Relaxed surfaces of NpO3 (I4/mcm)

Miller indices refer to the conventional cell with roughly a = 5.9 Å, c = 8.2 Å. A slab's termination, or an adsorbate's site, needn't be the most stable one. Unless it was free, the lattice is the bulk crystal's, which may come from another functional.

A (110) slab (6 Np and 18 O atoms), relaxed in r2SCAN:
24
Lattice="5.8638 0 0 -0.0722 5.8634 0 0 0 27.374" pbc="T T F"
O 1.412 4.398 7.747
O 3.02 0.089 9.487
O 5.739 0.123 9.493
Np 4.38 1.466 9.541
O 3.02 2.809 9.493
O 5.74 2.842 9.487
Np 1.412 4.398 9.506
O 1.412 4.398 11.355
O 4.38 1.466 11.83
Np 4.38 1.466 13.687
O -0.024 2.944 13.687
O 2.745 3.081 13.687
Np 1.412 4.398 13.687
O 0.079 5.714 13.687
O 2.848 5.851 13.687
O 4.38 1.466 15.544
O 1.412 4.398 16.019
Np 4.38 1.466 17.833
O 3.02 0.089 17.887
O 5.739 0.123 17.881
O 3.02 2.809 17.881
O 5.74 2.842 17.887
Np 1.412 4.398 17.868
O 1.412 4.398 19.627

A (110) slab (6 Np and 18 O atoms), relaxed in r2SCAN:
24
Lattice="5.8998 0 0 0 5.8998 0 0 0 27.6622" pbc="T T F"
O 0 2.95 7.893
O 1.587 1.363 9.637
O 4.315 1.365 9.633
Np 0 2.95 9.65
O 1.585 4.534 9.633
O 4.313 4.537 9.637
Np 2.95 0 9.683
O 0 2.95 11.492
O 2.95 0 11.981
Np 2.95 0 13.831
O 4.443 1.493 13.831
O 1.325 1.625 13.831
Np 0 2.95 13.831
O 4.575 4.275 13.831
O 1.457 4.407 13.831
O 2.95 0 15.681
O 0 2.95 16.17
Np 2.95 0 17.979
O 1.587 1.363 18.026
O 4.315 1.365 18.029
Np 0 2.95 18.012
O 1.585 4.534 18.029
O 4.313 4.537 18.026
O 0 2.95 19.769
